Relaxed point defects in GeCu2SeS2 (Cc)

Each is one defect in a periodic cell, named by the atoms that it adds and removes. Nearby atoms may have rearranged, and its site needn't be the most stable one. Unless it was free, the lattice is the bulk crystal's, which may come from another functional.

Cu in place of one Se atom (Cu17Ge8S16Se7, charge -1), loosely relaxed in r2SCAN+rVV10:
48
Lattice="-5.3979 -5.6727 6.1836 5.3979 -5.6727 -6.1836 7.6092 -5.6727 6.2297" pbc="T T T"
Ge 4.493 -6.488 -3.157
Cu 7.46 -8.452 -3.044
S 1.097 -8.434 -0.976
S 4.28 -10.451 -0.751
S 10.894 -10.352 -0.768
S 7.552 -8.513 -0.764
S 1.043 -4.68 -0.767
Se 4.309 -6.788 -0.648
Ge 6.415 -10.316 -0.125
Ge 3.177 -4.741 -0.133
Cu 0.166 -6.635 -0.011
Ge -0.04 -10.03 0.121
Cu 3.076 -8.716 0.052
Cu 9.659 -8.686 0.075
Cu 6.611 -6.646 0.102
S 3.201 -12.365 2.287
S 9.897 -12.249 2.344
Se 6.551 -10.374 2.343
S 3.155 -8.606 2.313
S -0.021 -6.601 2.269
Se 3.296 -4.706 2.328
S -0.044 -2.825 2.349
Cu 0.087 -10.157 2.431
S 9.724 -8.514 2.351
S 6.441 -6.674 2.368
Cu 8.68 -13.997 3.008
Ge 5.355 -12.421 2.959
Ge 2.093 -6.735 2.972
Cu 8.884 -10.448 3.194
Cu 5.284 -8.469 3.154
Cu -1.283 -8.137 3.246
Cu -0.969 -4.714 3.167
Cu 5.62 -4.724 3.154
Cu 2.506 -10.486 3.263
Se 5.437 -12.38 5.419
S -1.031 -8.613 5.382
S 5.417 -8.504 5.422
Se 2.254 -6.667 5.419
Se -4.35 -6.583 5.443
S 2.133 -10.436 5.47
Ge 4.296 -10.317 6.076
Cu 1.065 -8.605 6.24
Cu -2.018 -6.724 6.167
Cu 7.529 -8.581 6.308
Cu 4.602 -6.561 6.257
Se 4.359 -10.367 8.523
S 1.131 -8.515 8.483
Ge 3.17 -12.391 9.259

Cu in place of one Se atom (Cu17Ge8S16Se7, charge -3), loosely relaxed in r2SCAN+rVV10:
48
Lattice="-5.3979 -5.6727 6.1836 5.3979 -5.6727 -6.1836 7.6092 -5.6727 6.2297" pbc="T T T"
Ge 4.374 -6.521 -3.252
Cu 7.284 -8.392 -3.074
S 1.126 -8.437 -0.933
S 10.878 -10.357 -0.816
S 7.588 -8.529 -0.808
S 1.082 -4.673 -0.76
S 4.331 -10.452 -0.674
Se 4.319 -6.72 -0.681
Ge 3.207 -4.676 -0.109
Ge 6.469 -10.297 -0.022
Cu 3.134 -8.677 0.035
Cu 0.212 -6.614 0.018
Ge -0.063 -10.058 0.078
Cu 9.713 -8.631 0.057
Cu 6.64 -6.676 0.06
Cu -0.064 -2.905 0.077
S 2.442 -12.095 2.143
Cu 0.597 -10.859 2.079
S 9.805 -12.284 2.333
S 9.755 -8.551 2.335
S 3.222 -8.501 2.301
S 6.409 -6.75 2.319
S 0.028 -6.682 2.291
S -0.233 -2.95 2.35
Se 6.559 -10.498 2.354
Se 3.273 -4.582 2.353
Ge 5.129 -12.731 2.804
Ge 2.139 -6.673 3.001
Cu 8.782 -14.097 3.068
Cu 5.614 -4.765 3.088
Cu 8.871 -10.442 3.195
Cu 5.324 -8.587 3.163
Cu -1.315 -8.116 3.311
Cu -0.928 -4.876 3.261
Cu 2.721 -10.314 3.386
Se -4.358 -6.605 5.318
S 5.432 -8.521 5.433
Se 2.261 -6.663 5.435
Se 5.535 -12.36 5.462
S 2.243 -10.453 5.533
S -1.007 -8.533 5.457
Ge 4.407 -10.386 6.135
Cu 1.123 -8.631 6.242
Cu -2.037 -6.687 6.247
Cu 4.626 -6.566 6.258
S 1.319 -8.66 8.469
Se 4.416 -10.456 8.58
Ge 3.136 -12.451 9.182

Cu in place of one Ge atom (Cu17Ge7S16Se8, charge -3), loosely relaxed in r2SCAN+rVV10:
48
Lattice="-5.3979 -5.6727 6.1836 5.3979 -5.6727 -6.1836 7.6092 -5.6727 6.2297" pbc="T T T"
Ge 4.32 -6.618 -3.201
Cu 7.5 -8.417 -3.07
S 10.742 -10.38 -0.769
S 1.083 -8.511 -0.765
S 7.507 -8.471 -0.785
S 1.016 -4.711 -0.758
S 4.276 -10.374 -0.727
Se 4.369 -6.669 -0.711
Ge 6.414 -10.297 -0.129
Ge 3.154 -4.628 -0.144
Cu 0.162 -6.658 0.046
Cu 9.605 -8.672 0.05
Cu 3.136 -8.603 0.07
Cu 6.68 -6.577 0.115
S 3.252 -12.307 2.336
Se 0.061 -10.373 2.273
Se 6.544 -10.352 2.349
S 9.772 -8.522 2.313
S -0.052 -6.635 2.334
Se 3.311 -4.69 2.313
S -0.021 -2.828 2.32
S 9.779 -12.286 2.37
S 3.249 -8.538 2.357
S 6.539 -6.63 2.379
Ge 5.384 -12.426 3.001
Ge 2.088 -6.729 2.955
Cu -1.132 -8.474 3.133
Cu 8.638 -14.019 3.244
Cu 2.295 -10.439 3.171
Cu 8.878 -10.391 3.209
Cu 5.361 -8.384 3.171
Cu -0.924 -4.726 3.174
Cu 5.637 -4.723 3.208
S -1.082 -8.497 5.417
Se 2.188 -6.682 5.412
Se -4.312 -6.602 5.438
Se 5.454 -12.409 5.461
S 2.188 -10.38 5.453
S 5.418 -8.452 5.452
Cu 7.469 -15.949 6.061
Ge 4.336 -10.305 6.103
Cu -2.032 -6.616 6.223
Cu 1.019 -8.62 6.253
Cu 7.536 -8.565 6.257
Cu 4.525 -6.561 6.283
S 1.153 -8.53 8.512
Se 4.377 -10.344 8.566
Ge 3.264 -12.431 9.322

Cu in place of one Ge atom (Cu17Ge7S16Se8, charge -1), loosely relaxed in r2SCAN+rVV10:
48
Lattice="-5.3979 -5.6727 6.1836 5.3979 -5.6727 -6.1836 7.6092 -5.6727 6.2297" pbc="T T T"
Ge 4.316 -6.629 -3.246
Cu 7.48 -8.394 -3.03
S 1.109 -8.484 -0.782
S 7.561 -8.494 -0.755
Se 4.389 -6.647 -0.77
S 1.039 -4.71 -0.754
S 4.287 -10.38 -0.749
S 10.791 -10.42 -0.724
Ge 6.419 -10.303 -0.115
Ge 3.171 -4.623 -0.132
Cu 3.171 -8.579 0.034
Cu 9.652 -8.731 0.091
Cu 0.167 -6.662 0.056
Cu 6.678 -6.605 0.098
S 3.232 -12.304 2.329
Se 0.039 -10.328 2.265
S 3.242 -8.544 2.31
S 9.785 -8.514 2.345
S -0.039 -6.623 2.329
Se 3.295 -4.677 2.344
S -0.013 -2.835 2.304
S 9.762 -12.273 2.359
Se 6.543 -10.354 2.359
S 6.517 -6.635 2.361
Ge 5.362 -12.415 2.999
Ge 2.098 -6.733 2.965
Cu 8.635 -14.015 3.221
Cu 2.287 -10.416 3.155
Cu 8.869 -10.383 3.216
Cu -1.121 -8.439 3.175
Cu 5.339 -8.389 3.164
Cu 5.586 -4.765 3.231
Cu -0.938 -4.72 3.155
S 2.17 -10.396 5.435
S -1.065 -8.485 5.443
S 5.422 -8.465 5.439
Se 2.167 -6.707 5.432
Se -4.316 -6.598 5.415
Se 5.457 -12.398 5.45
Cu 7.506 -15.88 6.083
Ge 4.322 -10.308 6.079
Cu 7.541 -8.569 6.246
Cu -2.041 -6.608 6.222
Cu 1.018 -8.664 6.313
Cu 4.482 -6.58 6.264
Se 4.371 -10.345 8.535
S 1.136 -8.561 8.572
Ge 3.246 -12.414 9.303

Cu in place of one Ge atom (Cu17Ge7S16Se8, charge -2, atomic moments summing to 0.9 μB), loosely relaxed in r2SCAN+rVV10:
48
Lattice="-5.3979 -5.6727 6.1836 5.3979 -5.6727 -6.1836 7.6092 -5.6727 6.2297" pbc="T T T"
Ge 4.315 -6.632 -3.23
Cu 7.489 -8.399 -3.047
S 1.106 -8.488 -0.774
S 7.538 -8.488 -0.768
Se 4.383 -6.648 -0.751
S 1.033 -4.71 -0.754
S 4.281 -10.381 -0.739
S 10.764 -10.402 -0.738
Ge 6.415 -10.301 -0.121
Ge 3.164 -4.625 -0.132
Cu 3.167 -8.583 0.046
Cu 9.635 -8.69 0.067
Cu 0.17 -6.656 0.055
Cu 6.68 -6.596 0.104
S 3.244 -12.303 2.331
Se 0.045 -10.352 2.274
S 3.246 -8.54 2.328
S 9.781 -8.516 2.328
S -0.042 -6.628 2.332
Se 3.292 -4.685 2.334
S -0.015 -2.835 2.309
S 9.768 -12.274 2.36
Se 6.543 -10.355 2.353
S 6.527 -6.635 2.367
Ge 5.374 -12.421 2.998
Ge 2.093 -6.734 2.966
Cu 8.642 -14.015 3.231
Cu 2.294 -10.427 3.161
Cu 8.872 -10.384 3.213
Cu -1.125 -8.454 3.155
Cu 5.349 -8.39 3.166
Cu 5.605 -4.753 3.225
Cu -0.93 -4.725 3.162
Se 5.461 -12.396 5.45
S 2.176 -10.39 5.443
S -1.073 -8.497 5.429
S 5.419 -8.466 5.444
Se 2.166 -6.698 5.43
Se -4.318 -6.595 5.423
Cu 7.488 -15.892 6.076
Ge 4.324 -10.309 6.092
Cu 7.539 -8.568 6.248
Cu -2.037 -6.617 6.218
Cu 1.015 -8.649 6.297
Cu 4.492 -6.579 6.266
Se 4.373 -10.347 8.55
S 1.144 -8.551 8.555
Ge 3.253 -12.426 9.31

Ge in place of one S atom (Cu16Ge9S15Se8, charge -2), loosely relaxed in r2SCAN+rVV10:
48
Lattice="-5.3979 -5.6727 6.1836 5.3979 -5.6727 -6.1836 7.6092 -5.6727 6.2297" pbc="T T T"
Ge 4.612 -6.738 -3.509
S 1.236 -8.554 -0.971
Se 4.428 -6.665 -0.849
S 1.13 -4.702 -0.799
S 10.884 -10.31 -0.708
S 7.578 -8.528 -0.73
S 4.321 -10.458 -0.618
Ge 6.49 -10.37 -0.091
Ge 3.248 -4.733 -0.085
Ge -0.013 -10.129 0.021
Cu 3.26 -8.57 0.049
Cu 9.683 -8.592 0.142
Cu 6.656 -6.611 0.084
Cu -0.058 -3.032 0.189
Ge -0.13 -6.861 2.014
S 9.907 -12.318 2.298
S 3.431 -8.53 2.319
S 6.426 -6.594 2.349
S 2.982 -12.307 2.391
Se 6.597 -10.438 2.353
Se -0.054 -9.566 2.389
S 9.644 -8.492 2.413
Se 3.335 -4.761 2.364
S -0.085 -3.299 2.433
Ge 5.181 -12.384 2.918
Ge 2.108 -6.819 2.917
Cu 8.586 -13.942 3.041
Cu 2.233 -10.278 3.092
Cu 2.025 -2.876 3.149
Cu 8.976 -10.517 3.173
Cu 5.504 -8.469 3.174
Cu 5.619 -4.684 3.212
Cu -1.097 -5.158 3.321
Cu -1.578 -7.767 3.599
Se 5.456 -12.358 5.351
S 2.179 -10.407 5.413
S 5.493 -8.528 5.439
Se 2.31 -6.692 5.436
Se -4.405 -6.644 5.49
S -1.063 -8.52 5.605
Cu 7.833 -12.363 5.947
Ge 4.308 -10.316 6.068
Cu 4.618 -6.584 6.217
Cu 1.112 -8.621 6.251
Cu -2.113 -6.647 6.313
Se 4.292 -10.333 8.524
S 1.057 -8.465 8.522
Ge 3.116 -12.355 9.229

Ge in place of one Se atom (Cu16Ge9S16Se7, charge -2), relaxed in r2SCAN+rVV10:
48
Lattice="-5.3979 -5.6727 6.1836 5.3979 -5.6727 -6.1836 7.6092 -5.6727 6.2297" pbc="T T T"
Ge 4.325 -6.574 -3.329
Cu 7.479 -8.383 -3.049
S 10.825 -10.386 -0.776
S 1.05 -8.513 -0.826
S 7.563 -8.488 -0.767
Se 4.328 -6.687 -0.781
S 1.054 -4.711 -0.772
S 4.291 -10.386 -0.722
Ge 3.193 -4.647 -0.15
Ge 6.432 -10.292 -0.114
Cu 6.637 -6.587 0.039
Cu 3.127 -8.613 0.068
Cu 9.67 -8.644 0.072
Cu 0.178 -6.626 0.067
Cu -0.058 -2.925 0.076
Se 6.548 -10.368 2.342
S 3.293 -8.513 2.34
S 9.771 -8.531 2.341
S -0.031 -6.625 2.341
S 6.478 -6.624 2.318
Se 3.268 -4.671 2.318
S -0.037 -2.866 2.348
S 9.73 -12.355 2.361
S 3.229 -12.28 2.359
Ge 0.128 -10.214 2.474
Ge 5.375 -12.45 2.962
Ge 2.108 -6.728 2.953
Cu 8.606 -14.133 3.147
Cu 2.329 -10.414 3.145
Cu -1.17 -8.422 3.147
Cu 5.581 -4.736 3.147
Cu 8.873 -10.429 3.175
Cu 5.394 -8.399 3.18
Cu -0.912 -4.745 3.199
Se 5.474 -12.36 5.437
S 2.196 -10.385 5.42
S -1.105 -8.467 5.436
S 5.443 -8.49 5.447
Se 2.218 -6.663 5.411
Se -4.335 -6.625 5.397
Ge 4.315 -10.302 6.101
Cu 1.026 -8.623 6.2
Ge 7.512 -15.915 6.317
Cu -2.041 -6.596 6.259
Cu 4.538 -6.588 6.283
S 1.132 -8.57 8.468
Se 4.417 -10.395 8.565
Ge 3.2 -12.427 9.204

Ge in place of one Cu atom (Cu15Ge9S16Se8, charge +3), loosely relaxed in r2SCAN+rVV10:
48
Lattice="-5.3979 -5.6727 6.1836 5.3979 -5.6727 -6.1836 7.6092 -5.6727 6.2297" pbc="T T T"
Ge 4.201 -6.623 -3.203
Cu 7.494 -8.404 -3.051
S 4.309 -10.386 -0.774
S 1.109 -8.529 -0.788
S 7.551 -8.473 -0.785
Se 4.345 -6.701 -0.761
S 1.059 -4.753 -0.778
S 10.779 -10.381 -0.73
Ge 6.445 -10.291 -0.118
Ge 3.29 -4.606 -0.07
Cu 0.164 -6.651 0.031
Cu 3.187 -8.64 0.105
Cu 9.635 -8.623 0.084
Cu 6.653 -6.592 0.08
S 3.227 -12.298 2.34
Se 6.516 -10.353 2.338
S 9.767 -8.544 2.347
S 0.01 -6.641 2.306
S 6.455 -6.618 2.348
S -0.018 -2.892 2.338
S 9.69 -12.307 2.379
Se 0.059 -10.317 2.372
S 3.282 -8.535 2.356
Se 3.302 -4.67 2.358
Ge 5.364 -12.408 2.957
Ge 2.134 -6.734 2.989
Cu -1.151 -8.377 3.131
Cu 8.579 -14.078 3.185
Cu 2.371 -10.411 3.19
Cu 8.81 -10.403 3.17
Cu 5.371 -8.393 3.185
Cu -0.929 -4.797 3.152
Cu 5.604 -4.723 3.194
Se 5.473 -12.382 5.423
S 2.165 -10.372 5.446
S -1.068 -8.469 5.389
Se 2.213 -6.675 5.438
Se -4.264 -6.606 5.41
S 5.406 -8.471 5.452
Ge 4.269 -10.417 6.127
Ge 7.468 -15.889 6.171
Cu 1.016 -8.614 6.255
Ge 7.544 -8.581 6.278
Cu -1.948 -6.605 6.271
Cu 4.499 -6.583 6.298
S 1.107 -8.532 8.513
Se 4.378 -10.35 8.559
Ge 3.193 -12.426 9.086

Ge in place of one Cu atom (Cu15Ge9S16Se8, charge +1), loosely relaxed in r2SCAN+rVV10:
48
Lattice="-5.3979 -5.6727 6.1836 5.3979 -5.6727 -6.1836 7.6092 -5.6727 6.2297" pbc="T T T"
Ge 4.233 -6.606 -3.178
Cu 7.634 -8.341 -2.972
S 1.235 -4.767 -0.946
S 1.07 -8.51 -0.79
S 4.285 -10.377 -0.73
S 10.821 -10.362 -0.748
S 7.601 -8.478 -0.73
Se 4.368 -6.664 -0.731
Se 1.023 -1.087 -0.73
Ge 6.431 -10.273 -0.123
Ge 3.294 -4.585 -0.106
Cu 0.208 -6.587 0.023
Cu 3.156 -8.608 0.069
Cu 9.71 -8.594 0.062
Cu 6.657 -6.619 0.103
S 3.257 -12.252 2.315
S 9.746 -12.323 2.323
Se 0.046 -10.304 2.309
Se 6.552 -10.315 2.324
S 3.268 -8.503 2.326
S 9.799 -8.466 2.318
S 0.018 -6.605 2.332
Se 3.312 -4.635 2.34
S 6.496 -6.599 2.36
S 0.085 -2.731 2.541
Ge 5.386 -12.363 2.946
Cu 8.883 -10.379 2.999
Ge 2.152 -6.693 2.982
Cu -1.132 -8.367 3.133
Cu 5.364 -8.362 3.14
Cu 8.602 -14.055 3.181
Cu 2.345 -10.387 3.151
Cu -0.924 -4.712 3.194
Cu 5.62 -4.699 3.171
Se 5.456 -12.313 5.405
S 2.06 -10.386 5.406
S 5.32 -8.485 5.397
S -1.057 -8.431 5.394
Se 2.211 -6.638 5.427
Ge 7.553 -16.002 6.078
Ge 4.158 -10.319 6.059
Cu 1.023 -8.576 6.245
Cu -2.074 -6.594 6.208
Cu 4.521 -6.568 6.239
Ge 7.058 -9.683 6.8
Se 4.345 -10.345 8.548
S 1.126 -8.495 8.502
Ge 3.213 -12.409 9.242

Ge in place of one Cu atom (Cu15Ge9S16Se8, charge +2, atomic moments summing to 0.8 μB), loosely relaxed in r2SCAN+rVV10:
48
Lattice="-5.3979 -5.6727 6.1836 5.3979 -5.6727 -6.1836 7.6092 -5.6727 6.2297" pbc="T T T"
Ge 4.215 -6.642 -3.171
Cu 7.522 -8.391 -3.019
S 1.065 -8.503 -0.788
S 7.581 -8.49 -0.759
S 1.166 -4.843 -0.835
S 4.301 -10.384 -0.736
S 10.797 -10.389 -0.743
Se 4.363 -6.702 -0.734
Ge 6.44 -10.288 -0.11
Ge 3.296 -4.625 -0.077
Cu 3.148 -8.629 0.075
Cu 9.674 -8.619 0.071
Cu 0.165 -6.623 0.069
Cu 6.666 -6.628 0.097
Se 6.531 -10.35 2.349
S 3.247 -8.531 2.328
S 9.778 -8.527 2.333
S -0.01 -6.613 2.332
S 3.235 -12.291 2.355
S 9.716 -12.32 2.365
Se 0.048 -10.331 2.35
S 6.47 -6.625 2.358
Se 3.296 -4.667 2.354
S -0.011 -2.856 2.477
Ge 5.371 -12.405 2.977
Ge 2.121 -6.723 2.985
Cu 8.84 -10.401 3.128
Cu -1.144 -8.379 3.125
Cu 5.346 -8.399 3.137
Cu 8.584 -14.076 3.181
Cu 2.355 -10.405 3.188
Cu -0.958 -4.774 3.185
Cu 5.602 -4.728 3.176
Se 5.48 -12.35 5.436
S 2.113 -10.401 5.443
S -1.061 -8.484 5.387
S 5.253 -8.478 5.386
Se 2.197 -6.668 5.438
Se -4.201 -6.554 5.377
Ge 7.496 -15.921 6.137
Ge 4.222 -10.384 6.091
Cu 1.018 -8.616 6.256
Ge 7.509 -8.633 6.283
Cu -1.908 -6.625 6.297
Cu 4.489 -6.571 6.291
Se 4.369 -10.343 8.523
S 1.109 -8.53 8.513
Ge 3.211 -12.41 9.111
